Relaxed structures from a DFT study of Sr on C's site in SiC (P63mc)

They can include metastable forms and reference structures, such as a clean host or a free molecule. Learned potentials proposed many of the starting structures, and made any amorphous part.

A periodic cell (C47Si48Sr, charge -2), relaxed in r2SCAN:
96
Lattice="0 0 10.0772 9.2335 5.3309 0 0 10.6619 0" pbc="T T T"
Si 3.087 5.346 0.014
Si 6.146 10.675 0.012
Si 9.232 10.667 -0.001
C 6.146 5.358 1.816
C 4.708 7.946 1.833
C 3.082 10.695 1.82
C 4.533 13.274 1.836
C 1.546 2.714 1.875
C 3.086 5.319 1.886
C 1.576 7.878 1.87
C 7.684 8.045 1.868
C 9.232 10.634 1.879
C 6.135 10.653 1.882
C 7.664 13.215 1.871
Sr 0.008 9.804 2.106
Si 3.022 1.761 2.483
Si 4.601 4.379 2.512
Si 1.552 4.453 2.504
Si 0.002 7.029 2.523
Si 3.165 7.093 2.532
Si 6.212 7.09 2.479
Si 9.228 7.157 2.514
Si 4.625 9.708 2.516
Si 7.671 9.782 2.501
Si 6.069 12.427 2.533
Si 6.851 3.977 2.822
Si 2.389 9.304 2.829
C 3.058 1.784 4.397
C 7.673 4.44 4.429
C 1.535 4.473 4.399
C 4.58 4.453 4.424
C 0 7.121 4.422
C 3.092 7.093 4.44
C 6.176 7.112 4.394
C 1.559 9.772 4.432
C 4.655 9.787 4.428
C 7.693 9.804 4.397
C 6.141 12.426 4.44
C 0 1.871 4.457
Si 1.53 2.71 5.029
Si 4.601 2.674 5.032
Si 0 5.336 5.032
Si 9.231 5.401 4.989
Si 4.635 8.003 5.029
Si 7.705 8.04 5.027
Si 3.065 5.333 5.057
Si 6.126 5.348 5.05
Si 1.549 7.984 5.077
Si 3.109 10.681 5.051
Si 6.17 10.668 5.055
Si 7.686 13.319 5.078
C 0.001 0.017 6.888
C 1.55 2.706 6.902
C 4.609 2.675 6.923
C -0.001 5.348 6.924
C 3.067 5.344 6.937
C 6.133 5.337 6.911
C 1.539 8.005 6.947
C 4.626 8.008 6.921
C 7.686 8.038 6.899
C 3.098 10.668 6.912
C 6.167 10.677 6.936
C 7.698 13.336 6.948
Si 1.567 0.929 7.49
Si 0.001 3.568 7.542
Si 7.668 6.261 7.483
Si 3.078 3.574 7.562
Si 6.149 3.563 7.553
Si 1.536 6.227 7.572
Si 4.606 6.233 7.556
Si 0.003 8.909 7.573
Si 3.087 8.895 7.554
Si 6.159 8.905 7.56
Si 4.628 11.563 7.556
Si 7.699 11.557 7.573
C 1.607 0.965 9.334
C 7.625 6.298 9.327
C 0.003 3.566 9.436
C 3.081 3.587 9.44
C 6.151 3.561 9.444
C 4.611 6.231 9.431
C 3.086 8.895 9.445
C 6.155 8.916 9.436
C 4.624 11.561 9.43
C 1.535 6.226 9.453
C 0.004 8.932 9.461
C 7.699 11.558 9.454
Si 9.228 5.538 9.878
Si 6.162 5.352 10.043
Si 3.071 10.686 10.047
Si 1.552 2.692 10.073
Si 4.59 2.666 10.068
Si 1.549 7.999 10.071
Si 4.643 7.998 10.066
Si 7.683 8.024 10.068
Si 7.689 13.332 10.071

A periodic cell (C47Si48Sr, atomic moments summing to 1.1 μB), relaxed in r2SCAN:
96
Lattice="0 0 10.0772 9.2335 5.3309 0 0 10.6619 0" pbc="T T T"
C 1.525 7.941 1.837
C 7.638 8.014 1.836
C 1.59 2.736 1.886
C 4.627 2.672 1.878
C 3.071 5.328 1.875
C 6.083 5.319 1.859
C 4.663 7.955 1.852
C 3.167 10.67 1.886
C 6.152 10.66 1.876
C 9.222 10.726 1.851
C 7.647 13.271 1.859
Sr 0.686 11.053 2.236
Si 7.577 4.376 2.433
Si 3.134 1.809 2.533
Si 4.583 4.436 2.506
Si 1.524 4.515 2.526
Si 3.119 7.071 2.506
Si 6.169 7.075 2.495
Si 4.676 9.728 2.525
Si 7.686 9.828 2.507
Si 6.132 12.415 2.506
Si 9.211 12.468 2.495
Si 9.188 8.061 2.824
Si 2.341 9.259 2.824
C 3.067 1.771 4.425
C 4.6 4.429 4.398
C 7.666 4.427 4.386
C 1.539 4.458 4.43
C 3.079 7.073 4.415
C 6.155 7.093 4.395
C 9.224 7.148 4.444
C 1.57 9.745 4.445
C 4.63 9.766 4.429
C 7.664 9.793 4.415
C 6.136 12.433 4.398
C 9.22 12.446 4.395
Si 4.615 2.664 5.039
Si 6.138 5.313 5.012
Si 9.201 5.312 5.025
Si 4.616 7.979 5.032
Si 9.218 10.67 5.032
Si 7.67 13.323 5.013
Si 1.553 2.682 5.084
Si 3.082 5.313 5.057
Si 1.532 7.949 5.064
Si 7.651 8.015 5.063
Si 3.1 10.666 5.084
Si 6.141 10.675 5.057
C 4.599 2.656 6.924
C 3.064 5.311 6.934
C 6.125 5.316 6.894
C 9.213 5.32 6.901
C 1.534 7.972 6.922
C 4.602 7.983 6.919
C 7.671 8.005 6.922
C 6.131 10.661 6.934
C 9.215 10.656 6.919
C 7.666 13.31 6.894
C 1.527 2.659 6.952
C 3.067 10.655 6.951
Si 6.141 3.546 7.541
Si 4.596 6.206 7.549
Si 7.646 6.22 7.505
Si 7.673 11.54 7.549
Si 9.209 14.175 7.505
Si 1.518 0.876 7.568
Si 3.07 3.544 7.572
Si 1.526 6.199 7.556
Si 3.067 8.87 7.558
Si 6.131 8.885 7.557
Si 9.215 8.884 7.558
Si 4.604 11.549 7.572
C 6.137 3.544 9.438
C 1.523 6.202 9.436
C 4.579 6.203 9.431
C 7.602 6.232 9.365
C 3.064 8.868 9.449
C 6.132 8.881 9.437
C 9.212 8.882 9.45
C 7.661 11.527 9.431
C 9.197 14.131 9.365
C 1.482 0.856 9.475
C 3.061 3.538 9.456
C 4.595 11.545 9.456
Si 9.062 5.233 9.9
Si 1.516 7.981 10.048
Si 7.668 7.985 10.049
Si 1.512 2.663 10.073
Si 4.598 2.656 10.073
Si 3.052 5.32 10.073
Si 6.107 5.326 10.056
Si 4.612 7.971 10.063
Si 3.062 10.64 10.072
Si 6.133 10.647 10.073
Si 9.209 10.672 10.063
Si 7.665 13.289 10.056

A periodic cell (C47Si48Sr, charge +2), relaxed in r2SCAN:
96
Lattice="0 0 10.0772 9.2335 5.3309 0 0 10.6619 0" pbc="T T T"
Si 1.553 2.69 0.015
Si 4.609 2.661 0.009
Si 0.013 5.342 0.023
Si 3.071 5.35 0.025
Si 1.555 8.03 0
Si 4.633 8.003 0.022
Si 7.731 7.995 0
Si 6.168 10.646 0.025
Si 3.106 10.662 0.014
Sr 8.627 15.636 1.326
C 1.605 2.725 1.903
C 4.594 2.653 1.863
C 0.02 5.347 1.902
C 6.114 5.347 1.857
C 3.067 5.375 1.899
C 7.777 7.913 1.907
C 4.641 8.005 1.901
C 1.509 8.11 1.909
C 6.186 10.63 1.899
C 3.161 10.691 1.903
C 7.687 13.283 1.858
Si 3.114 1.798 2.529
Si 4.591 4.425 2.541
Si 1.561 4.496 2.534
Si 3.09 7.144 2.532
Si 6.173 7.092 2.538
Si 4.674 9.766 2.534
Si 7.733 9.766 2.532
Si 6.127 12.428 2.542
Si 9.228 12.46 2.539
Si 0.169 1.9 2.692
Si 1.733 9.855 2.695
Si 6.897 3.982 2.91
C 3.088 1.783 4.426
C 1.546 4.461 4.422
C 4.584 4.457 4.441
C 0.008 7.119 4.43
C 3.089 7.12 4.417
C 6.17 7.109 4.429
C 4.636 9.769 4.422
C 7.711 9.777 4.418
C 6.151 12.402 4.442
C 0.031 1.813 4.528
C 7.683 4.435 4.519
C 1.586 9.781 4.529
Si 0.017 0.01 5.036
Si 0.011 5.335 5.047
Si 4.626 8.003 5.047
Si 1.585 2.709 5.069
Si 4.626 2.671 5.051
Si 6.113 5.348 5.081
Si 3.067 5.352 5.062
Si 1.564 7.979 5.051
Si 7.693 8.026 5.051
Si 6.169 10.641 5.062
Si 3.139 10.68 5.069
Si 7.688 13.281 5.082
C 1.573 2.715 6.934
C 4.626 2.671 6.941
C 0.012 5.335 6.937
C 3.075 5.349 6.948
C 6.116 5.334 6.937
C 1.574 7.976 6.921
C 4.626 8.005 6.937
C 7.695 8.036 6.921
C 3.137 10.667 6.934
C 6.17 10.651 6.948
C 7.678 13.291 6.937
C 0.011 0.007 7.03
Si 1.699 0.981 7.498
Si 7.577 6.298 7.482
Si 0.01 8.744 7.481
Si 0.015 3.57 7.57
Si 3.109 3.589 7.582
Si 6.153 3.552 7.56
Si 1.547 6.213 7.584
Si 4.59 6.242 7.574
Si 3.099 8.889 7.57
Si 6.154 8.895 7.584
Si 7.701 11.516 7.574
Si 4.663 11.56 7.582
Si 0.052 0.03 8.978
C 1.591 0.919 9.414
C 6.155 3.554 9.445
C 7.679 6.235 9.354
C 0.006 8.863 9.352
C 0.02 3.562 9.463
C 3.088 3.575 9.467
C 1.539 6.245 9.478
C 4.599 6.241 9.457
C 3.094 8.898 9.463
C 6.178 8.872 9.477
C 4.64 11.548 9.467
C 7.704 11.524 9.457
Si 6.099 5.328 10.036
Si 7.664 13.279 10.036

A periodic cell (C47Si48Sr, charge +2, atomic moments summing to 1.1 μB), relaxed in r2SCAN:
96
Lattice="0 0 10.0772 9.2335 5.3309 0 0 10.6619 0" pbc="T T T"
Si -0.001 5.342 0.01
Si 3.09 5.331 0.017
Si 6.156 5.303 0.009
Si 1.553 7.981 0.02
Si 4.616 7.982 0.021
Si 3.076 10.636 0.011
Si 6.141 10.661 0.017
Si 4.616 13.313 0.021
Si 7.68 13.312 0.02
Sr 9.218 5.987 1.341
C 1.567 2.702 1.88
C -0.001 5.338 1.882
C 3.113 5.323 1.89
C 6.189 5.31 1.906
C 1.562 7.91 1.902
C 4.623 7.978 1.9
C 7.663 8.033 1.878
C 3.045 10.642 1.907
C 6.117 10.65 1.89
C 7.67 13.24 1.903
C 4.609 13.309 1.901
Si 4.628 4.42 2.525
Si 1.573 4.503 2.522
Si 3.104 7.07 2.528
Si 6.157 7.092 2.542
Si 4.602 9.753 2.524
Si 7.656 9.834 2.522
Si 3.072 12.423 2.542
Si 6.124 12.401 2.528
Si 9.231 12.415 2.531
Si 1.593 9.605 2.664
Si 7.63 14.932 2.669
Si 9.232 7.999 2.907
C 1.55 4.443 4.426
C 4.611 4.42 4.416
C 3.088 7.082 4.419
C 6.156 7.085 4.432
C 4.619 9.75 4.415
C 7.68 9.774 4.426
C 3.074 12.417 4.433
C 6.142 12.413 4.419
C 9.232 12.425 4.427
C 9.231 7.11 4.504
C 1.571 9.724 4.531
C 7.657 15.053 4.532
Si 4.612 7.98 5.045
Si 9.232 10.655 5.049
Si 4.62 13.311 5.046
Si 9.232 15.949 5.008
Si 1.584 2.677 5.082
Si 3.094 5.32 5.053
Si 6.122 5.305 5.054
Si 1.557 7.94 5.064
Si 7.647 8.008 5.082
Si 3.108 10.636 5.054
Si 6.137 10.651 5.053
Si 7.674 13.27 5.065
C 1.559 2.692 6.935
C -0.001 5.316 6.936
C 3.083 5.318 6.939
C 6.114 5.311 6.924
C 1.562 7.942 6.934
C 4.611 7.983 6.936
C 7.673 8.023 6.935
C 3.118 10.642 6.925
C 6.148 10.65 6.94
C 4.621 13.314 6.936
C 7.669 13.273 6.935
C 9.232 15.977 7.038
Si 7.562 6.277 7.484
Si 0 8.704 7.499
Si 1.672 11.609 7.487
Si 0 3.557 7.56
Si 3.11 3.563 7.573
Si 1.549 6.178 7.58
Si 4.599 6.216 7.579
Si 3.083 8.866 7.572
Si 6.124 8.894 7.572
Si 4.635 11.546 7.58
Si 7.685 11.508 7.581
Si 6.15 14.196 7.572
Si 0 10.615 8.981
C 0 3.561 9.448
C 7.666 6.231 9.365
C 0 8.84 9.416
C 1.568 11.563 9.368
C 3.098 3.558 9.459
C 1.547 6.209 9.466
C 4.629 6.212 9.469
C 3.076 8.872 9.464
C 6.137 8.889 9.458
C 4.606 11.543 9.47
C 7.688 11.539 9.467
C 6.158 14.201 9.464
Si 1.555 2.711 10.043
Si 7.677 8.043 10.041

A periodic cell (C47Si48Sr, charge +4), relaxed in r2SCAN:
96
Lattice="0 0 10.0772 9.2335 5.3309 0 0 10.6619 0" pbc="T T T"
Si 1.544 2.685 0.011
Si 4.611 2.662 0.003
Si 0.011 5.34 0.015
Si 3.06 5.35 0.001
Si 4.63 8.001 0.015
Si 6.164 10.636 0.001
Si 3.097 10.657 0.011
Sr 8.649 4.995 1.331
C 1.617 2.723 1.903
C 4.637 2.677 1.898
C 6.099 5.308 1.898
C 0.008 5.353 1.899
C 3.033 5.394 1.881
C 7.774 7.896 1.906
C 4.64 7.992 1.899
C 1.493 8.114 1.907
C 6.187 10.589 1.88
C 3.166 10.702 1.903
C 7.647 13.289 1.898
Si 1.544 4.494 2.533
Si 4.497 4.468 2.508
Si 3.079 7.16 2.532
Si 7.741 9.747 2.532
Si 4.663 9.752 2.533
Si 6.117 12.322 2.507
Si 3.116 1.799 2.55
Si 6.168 7.094 2.56
Si 9.228 12.456 2.56
Si 0.173 1.909 2.698
Si 1.739 9.857 2.698
Si 6.913 3.99 2.927
C 3.094 1.786 4.437
C 4.638 4.443 4.405
C 1.561 4.462 4.418
C 0.02 7.118 4.44
C 3.099 7.125 4.414
C 6.175 7.12 4.44
C 4.644 9.783 4.418
C 7.72 9.783 4.414
C 6.166 12.457 4.405
C 0.033 1.817 4.532
C 7.679 4.434 4.5
C 1.59 9.782 4.532
Si 0.032 0.019 5.043
Si 3.083 5.357 5.048
Si 6.181 10.653 5.047
Si 1.589 2.712 5.079
Si 4.62 2.668 5.061
Si 0.023 5.332 5.056
Si 6.122 5.379 5.094
Si 1.575 7.982 5.061
Si 4.63 8.015 5.056
Si 7.7 8.034 5.062
Si 3.143 10.682 5.079
Si 7.72 13.273 5.094
C 1.576 2.716 6.941
C 4.63 2.673 6.939
C 0.015 5.333 6.939
C 3.09 5.342 6.932
C 6.12 5.332 6.936
C 1.577 7.976 6.927
C 4.626 8.008 6.939
C 7.697 8.039 6.927
C 3.14 10.668 6.94
C 6.172 10.666 6.932
C 7.677 13.295 6.936
C 0.01 0.005 7.026
Si 1.702 0.983 7.498
Si 7.571 6.305 7.486
Si 0.013 8.734 7.486
Si 0.017 3.57 7.575
Si 3.112 3.586 7.581
Si 6.152 3.551 7.559
Si 1.552 6.209 7.574
Si 4.593 6.244 7.571
Si 3.1 8.891 7.574
Si 6.154 8.9 7.574
Si 7.705 11.517 7.571
Si 4.662 11.563 7.581
Si 0.041 0.023 8.955
C 1.573 0.908 9.419
C 6.146 3.548 9.446
C 7.668 6.222 9.372
C 9.223 14.191 9.372
C 0.017 3.561 9.466
C 3.086 3.568 9.473
C 1.535 6.244 9.469
C 4.601 6.232 9.459
C 3.092 8.895 9.466
C 6.176 8.868 9.469
C 4.633 11.55 9.473
C 7.698 11.53 9.46
Si 6.094 5.312 10.029
Si 7.647 13.283 10.03
Si 1.554 8.027 10.073
Si 7.729 7.995 10.072

A periodic cell (C47Si48Sr, charge -1, atomic moments summing to 0.6 μB), relaxed in r2SCAN:
96
Lattice="0 0 10.0772 9.2335 5.3309 0 0 10.6619 0" pbc="T T T"
Si 3.085 5.352 0.013
Si 1.551 8.011 -0.001
Si 6.147 10.682 0.011
Si 7.686 13.342 0
C 4.533 2.621 1.835
C 6.141 5.362 1.823
C 4.704 7.954 1.832
C 3.085 10.701 1.824
C 1.56 2.738 1.859
C 3.096 5.331 1.89
C 1.565 7.896 1.873
C 7.671 8.065 1.857
C 9.231 10.637 1.878
C 6.125 10.662 1.887
C 7.673 13.232 1.875
Sr 0.014 9.859 2.202
Si 9.232 7.238 2.433
Si 3.031 1.766 2.481
Si 4.6 4.386 2.518
Si 1.56 4.475 2.503
Si 0.001 7.032 2.522
Si 3.157 7.105 2.534
Si 6.2 7.094 2.478
Si 4.623 9.715 2.521
Si 7.664 9.803 2.502
Si 6.073 12.436 2.535
Si 6.831 3.97 2.83
Si 2.402 9.303 2.833
C 0 1.804 4.385
C 3.064 1.773 4.39
C 4.573 4.446 4.43
C 7.661 4.422 4.44
C 1.531 4.456 4.397
C 0 7.112 4.421
C 3.091 7.08 4.441
C 6.17 7.102 4.389
C 1.572 9.753 4.444
C 4.66 9.779 4.431
C 7.699 9.787 4.396
C 6.141 12.41 4.441
Si 0 0.027 5.011
Si 1.535 2.682 5.005
Si 4.604 2.664 5.03
Si 0.001 5.328 5.032
Si 4.631 7.996 5.029
Si 7.701 8.012 5.004
Si 3.058 5.324 5.065
Si 6.118 5.343 5.055
Si 1.55 7.967 5.079
Si 3.117 10.676 5.055
Si 6.174 10.656 5.064
Si 7.684 13.3 5.078
C 0 0.018 6.893
C 1.542 2.693 6.887
C 4.611 2.674 6.92
C 0 5.343 6.922
C 3.065 5.341 6.942
C 6.136 5.339 6.919
C 4.624 8.004 6.92
C 7.694 8.024 6.887
C 3.098 10.67 6.918
C 6.17 10.674 6.941
C 1.539 7.999 6.951
C 7.696 13.331 6.951
Si 1.565 0.925 7.495
Si 0.002 3.565 7.537
Si 7.671 6.255 7.495
Si 3.077 3.571 7.551
Si 6.149 3.562 7.556
Si 1.535 6.223 7.575
Si 4.605 6.231 7.557
Si 0.002 8.906 7.562
Si 3.087 8.894 7.556
Si 6.16 8.902 7.55
Si 4.631 11.562 7.556
Si 7.701 11.554 7.575
C 1.597 0.965 9.351
C 0.001 3.572 9.433
C 3.083 3.593 9.431
C 6.15 3.567 9.447
C 4.612 6.234 9.434
C 7.639 6.295 9.352
C 3.088 8.899 9.446
C 6.155 8.923 9.428
C 4.624 11.565 9.432
C 1.535 6.234 9.456
C 0.003 8.951 9.468
C 7.7 11.565 9.456
Si 0.002 0.2 9.878
Si 6.158 5.352 10.05
Si 1.559 2.707 10.057
Si 4.592 2.669 10.064
Si -0.001 5.345 10.075
Si 4.643 8.002 10.063
Si 7.675 8.037 10.056
Si 3.076 10.686 10.051

A periodic cell (C47Si48Sr, charge +3, atomic moments summing to 0.5 μB), relaxed in r2SCAN:
96
Lattice="0 0 10.0772 9.2335 5.3309 0 0 10.6619 0" pbc="T T T"
Si 1.549 2.687 0.013
Si 4.609 2.661 0.007
Si 0.013 5.338 0.018
Si 3.065 5.349 0.012
Si 1.554 8.027 -0.001
Si 4.63 8.003 0.018
Si 6.165 10.641 0.011
Si 3.101 10.66 0.013
Sr 8.625 4.979 1.327
C 1.613 2.724 1.903
C 4.618 2.666 1.881
C 0.014 5.347 1.9
C 6.104 5.332 1.877
C 3.049 5.385 1.889
C 7.776 7.903 1.908
C 4.638 8 1.899
C 1.499 8.114 1.909
C 6.186 10.608 1.888
C 3.164 10.698 1.903
C 7.67 13.282 1.877
Si 3.119 1.801 2.539
Si 1.553 4.495 2.534
Si 4.539 4.453 2.522
Si 6.168 7.095 2.55
Si 3.083 7.152 2.532
Si 4.669 9.759 2.534
Si 7.737 9.755 2.533
Si 6.125 12.366 2.523
Si 9.228 12.456 2.55
Si 0.174 1.906 2.698
Si 1.739 9.859 2.699
Si 6.907 3.988 2.918
C 3.093 1.786 4.431
C 1.554 4.462 4.421
C 4.609 4.456 4.424
C 0.016 7.119 4.436
C 3.094 7.123 4.416
C 6.174 7.116 4.435
C 4.641 9.776 4.421
C 7.716 9.78 4.417
C 6.163 12.425 4.424
C 0.034 1.817 4.533
C 7.689 4.439 4.509
C 1.59 9.783 4.533
Si 0.027 0.016 5.04
Si 1.59 2.712 5.074
Si 4.628 2.672 5.052
Si 0.017 5.333 5.051
Si 3.077 5.354 5.055
Si 6.119 5.365 5.086
Si 1.571 7.981 5.057
Si 4.628 8.01 5.051
Si 7.697 8.031 5.057
Si 6.175 10.649 5.055
Si 3.143 10.683 5.074
Si 7.706 13.278 5.086
C 1.574 2.715 6.938
C 4.628 2.672 6.938
C 0.014 5.334 6.938
C 3.082 5.345 6.94
C 6.117 5.334 6.936
C 1.575 7.976 6.925
C 4.627 8.007 6.938
C 7.695 8.037 6.925
C 3.138 10.668 6.938
C 6.17 10.658 6.94
C 7.678 13.292 6.936
C 0.011 0.006 7.03
Si 1.7 0.981 7.498
Si 7.573 6.301 7.484
Si 0.011 8.738 7.484
Si 0.016 3.57 7.572
Si 3.111 3.587 7.58
Si 6.152 3.552 7.558
Si 1.55 6.21 7.579
Si 4.591 6.244 7.571
Si 3.1 8.89 7.572
Si 6.154 8.899 7.579
Si 7.703 11.515 7.571
Si 4.662 11.562 7.58
Si 0.043 0.025 8.964
C 1.577 0.91 9.418
C 6.149 3.55 9.445
C 7.671 6.227 9.365
C 9.229 14.191 9.365
C 0.018 3.559 9.464
C 3.086 3.57 9.469
C 1.536 6.245 9.474
C 4.599 6.238 9.457
C 3.091 8.898 9.464
C 6.176 8.87 9.473
C 4.635 11.549 9.468
C 7.701 11.525 9.457
Si 6.093 5.319 10.034
Si 7.653 13.279 10.034
Si 7.729 7.994 10.076

A periodic cell (C47Si48Sr, charge +6), relaxed in r2SCAN:
96
Lattice="0 0 10.0772 9.2335 5.3309 0 0 10.6619 0" pbc="T T T"
Sr 9.216 15.973 1.49
C 1.541 2.657 1.886
C 4.598 2.655 1.894
C 3.077 5.333 1.866
C 6.164 5.333 1.887
C 0 5.354 1.893
C 1.528 8.004 1.887
C 4.637 7.985 1.893
C 7.695 7.984 1.886
C 3.072 10.668 1.886
C 6.158 10.66 1.866
C 7.7 13.333 1.888
Si 4.543 4.419 2.531
Si 1.551 4.515 2.533
Si 3.13 7.061 2.532
Si 4.687 9.749 2.532
Si 7.68 9.841 2.532
Si 6.099 12.387 2.531
Si 3.079 1.778 2.571
Si 6.153 7.106 2.569
Si 9.231 12.437 2.57
Si 0.003 2.399 2.786
Si 7.132 4.119 2.8
Si 2.085 9.463 2.79
C 3.081 1.779 4.44
C 1.537 4.449 4.415
C 4.613 4.439 4.414
C 3.081 7.108 4.414
C 6.152 7.109 4.44
C 4.62 9.769 4.414
C 7.696 9.777 4.414
C 6.15 12.438 4.414
C 9.232 12.435 4.44
C 0.001 1.798 4.478
C 7.676 4.432 4.483
C 1.557 9.764 4.479
Si 0.001 0.001 5.043
Si 1.592 2.7 5.084
Si 4.621 2.668 5.067
Si 0 5.327 5.067
Si 3.078 5.332 5.06
Si 6.101 5.36 5.087
Si 1.541 7.936 5.085
Si 4.613 7.998 5.066
Si 7.643 8.029 5.084
Si 3.134 10.691 5.085
Si 6.157 10.661 5.059
Si 7.691 13.266 5.087
C 1.551 2.703 6.934
C 4.617 2.666 6.939
C 0 5.331 6.939
C 3.079 5.331 6.936
C 6.118 5.322 6.935
C 1.565 7.968 6.935
C 4.616 7.996 6.939
C 7.684 8.033 6.934
C 3.117 10.654 6.934
C 6.156 10.662 6.936
C 7.668 13.299 6.936
C 0.001 0 7.009
Si 1.678 0.968 7.494
Si 7.56 6.297 7.492
Si 0.001 8.73 7.494
Si 6.14 3.545 7.568
Si 0.002 3.572 7.567
Si 3.101 3.572 7.574
Si 1.544 6.191 7.574
Si 4.591 6.229 7.574
Si 3.095 8.877 7.567
Si 6.135 8.903 7.573
Si 7.691 11.523 7.574
Si 4.645 11.561 7.574
Si 0.005 0.004 8.967
C 1.554 0.897 9.415
C 7.686 6.225 9.412
C 0.001 8.875 9.413
C 6.145 3.548 9.456
C 0.002 3.569 9.456
C 3.075 3.554 9.465
C 1.54 6.226 9.465
C 4.623 6.216 9.464
C 3.092 8.879 9.456
C 6.162 8.882 9.464
C 4.615 11.548 9.465
C 7.696 11.557 9.464
Si 1.526 2.692 10.045
Si 6.141 5.306 10.045
Si 1.569 7.997 10.044
Si 7.71 8.021 10.044
Si 3.095 10.638 10.045
Si 7.665 13.327 10.045
Si 4.603 2.658 10.073
Si 0 5.348 10.074
Si 3.078 5.332 10.056
Si 4.632 7.988 10.074
Si 6.157 10.661 10.055

A periodic cell (C47Si48Sr, charge +5, atomic moments summing to 0.4 μB), relaxed in r2SCAN:
96
Lattice="0 0 10.0772 9.2335 5.3309 0 0 10.6619 0" pbc="T T T"
Si 4.605 2.659 0.003
Si 0.001 5.345 0.003
Si 4.629 7.99 0.003
Sr 9.227 15.984 1.519
C 1.552 2.658 1.881
C 4.601 2.656 1.894
C 0 5.348 1.893
C 3.076 5.334 1.876
C 6.157 5.344 1.881
C 1.522 7.988 1.88
C 4.632 7.987 1.892
C 7.68 7.986 1.88
C 3.078 10.679 1.881
C 6.156 10.658 1.875
C 7.706 13.323 1.882
Si 4.558 4.423 2.529
Si 1.548 4.499 2.532
Si 3.118 7.071 2.531
Si 4.669 9.754 2.532
Si 7.683 9.826 2.531
Si 6.109 12.397 2.53
Si 3.081 1.779 2.559
Si 6.149 7.111 2.559
Si 9.232 12.432 2.559
Si 0 2.43 2.791
Si 7.119 4.11 2.796
Si 2.108 9.445 2.793
C 3.08 1.778 4.435
C 1.541 4.448 4.418
C 4.613 4.44 4.415
C 0 7.105 4.435
C 3.082 7.103 4.416
C 6.154 7.109 4.435
C 4.623 9.773 4.418
C 7.693 9.78 4.416
C 6.152 12.436 4.415
C 0.001 1.8 4.486
C 7.673 4.43 4.484
C 1.56 9.762 4.486
Si 0.001 0 5.035
Si 1.587 2.698 5.082
Si 4.621 2.668 5.061
Si 0.001 5.326 5.059
Si 3.079 5.331 5.059
Si 6.104 5.357 5.082
Si 1.545 7.941 5.081
Si 4.613 8 5.059
Si 7.649 8.029 5.08
Si 3.13 10.687 5.082
Si 6.156 10.662 5.059
Si 7.692 13.269 5.082
C 1.554 2.702 6.936
C 4.618 2.666 6.938
C 0 5.33 6.937
C 3.078 5.33 6.936
C 6.117 5.325 6.935
C 1.563 7.966 6.935
C 4.617 7.997 6.937
C 7.681 8.032 6.935
C 3.117 10.656 6.936
C 6.156 10.663 6.936
C 7.67 13.297 6.935
C 9.232 5.33 7.01
Si 1.673 0.966 7.493
Si 7.562 6.296 7.493
Si 0.001 8.732 7.493
Si 6.142 3.546 7.566
Si 0.001 3.571 7.567
Si 3.101 3.573 7.575
Si 1.545 6.19 7.574
Si 4.59 6.23 7.575
Si 3.093 8.877 7.567
Si 6.134 8.904 7.574
Si 7.691 11.521 7.575
Si 4.646 11.56 7.575
Si 0.001 0.001 8.968
C 1.551 0.895 9.411
C 7.686 6.226 9.41
C 0.001 8.874 9.41
C 6.147 3.549 9.455
C 0.002 3.564 9.456
C 3.078 3.555 9.465
C 1.541 6.222 9.463
C 4.621 6.219 9.463
C 3.088 8.881 9.456
C 6.159 8.885 9.463
C 4.617 11.55 9.464
C 7.696 11.553 9.464
Si 7.669 13.324 10.05
Si 1.531 2.688 10.052
Si 3.079 5.332 10.067
Si 6.14 5.31 10.05
Si 1.563 7.993 10.05
Si 7.704 8.02 10.05
Si 3.094 10.644 10.052
Si 6.157 10.662 10.067

A periodic cell (C47Si48Sr, charge -2), relaxed in r2SCAN:
96
Lattice="0 0 10.0772 9.2335 5.3309 0 0 10.6619 0" pbc="T T T"
Si 3.073 5.325 0.004
Si 4.609 8.001 0.019
Si 6.148 10.666 0.02
Si 7.698 13.333 0.003
Si 9.2 7.127 1.572
C 1.593 2.684 1.877
C 4.633 2.679 1.885
C 3.079 5.334 1.89
C 6.16 5.347 1.876
C 1.534 7.975 1.885
C 4.598 7.997 1.903
C 7.621 8.039 1.891
C 0.01 10.608 1.874
C 9.222 10.647 1.876
C 3.084 10.657 1.878
C 6.145 10.678 1.903
C 7.692 13.325 1.89
Si 1.536 4.443 2.51
Si 7.689 4.444 2.51
Si 4.626 4.458 2.517
Si 3.067 7.101 2.549
Si 6.135 7.117 2.543
Si 1.555 9.738 2.501
Si 4.617 9.771 2.528
Si 7.674 9.785 2.543
Si 3.115 12.439 2.501
Si 9.223 12.422 2.516
Si 6.156 12.45 2.55
Sr 0.52 1.47 4.107
C 1.503 4.473 4.377
C 4.654 4.479 4.383
C 7.649 4.459 4.379
C 3.048 7.1 4.437
C 6.077 7.124 4.424
C 1.596 9.743 4.392
C 4.62 9.772 4.417
C 7.641 9.836 4.424
C 3.129 12.4 4.392
C 9.219 12.389 4.384
C 6.148 12.471 4.436
Si 6.157 5.364 5.028
Si 4.575 7.997 5.048
Si 3.108 10.642 5.048
Si 9.206 10.644 5.028
Si 6.135 10.701 5.048
Si 4.616 2.728 5.085
Si 3.106 5.311 5.072
Si 1.487 7.963 5.084
Si 7.589 8.061 5.109
Si 7.726 13.315 5.074
Si 2.258 3.095 5.359
Si 9.219 15.153 5.363
C 6.149 5.329 6.915
C 4.609 8.01 6.934
C 3.083 10.657 6.924
C 6.139 10.662 6.935
C 9.232 10.667 6.915
C 1.509 2.655 6.992
C 3.09 5.377 6.97
C 9.226 5.365 6.992
C 1.572 7.963 6.976
C 7.63 8.033 6.998
C 4.661 13.312 6.977
C 7.66 13.291 6.969
Si 3.114 3.577 7.529
Si 7.671 6.241 7.54
Si 9.205 8.893 7.539
Si 9.23 14.171 7.528
Si 1.549 6.212 7.585
Si 4.621 6.243 7.572
Si 3.078 8.873 7.577
Si 6.119 8.905 7.585
Si 1.547 11.547 7.552
Si 7.677 11.537 7.571
Si 4.626 11.556 7.577
Si 6.168 14.209 7.584
C 3.087 3.565 9.441
C 7.646 6.204 9.404
C 9.224 8.935 9.406
C 1.582 11.526 9.414
C 9.229 14.202 9.44
C 6.158 3.563 9.472
C 1.533 6.214 9.473
C 4.613 6.231 9.466
C 3.073 8.88 9.468
C 6.124 8.904 9.468
C 4.617 11.556 9.469
C 7.683 11.55 9.466
Si 1.514 2.655 10.027
Si 9.229 5.358 10.025
Si 7.701 7.993 10.035
Si 4.61 2.676 10.075
Si 6.148 5.339 10.071
Si 1.523 7.995 10.075
Si 3.085 10.656 10.069
Si 9.223 10.664 10.071
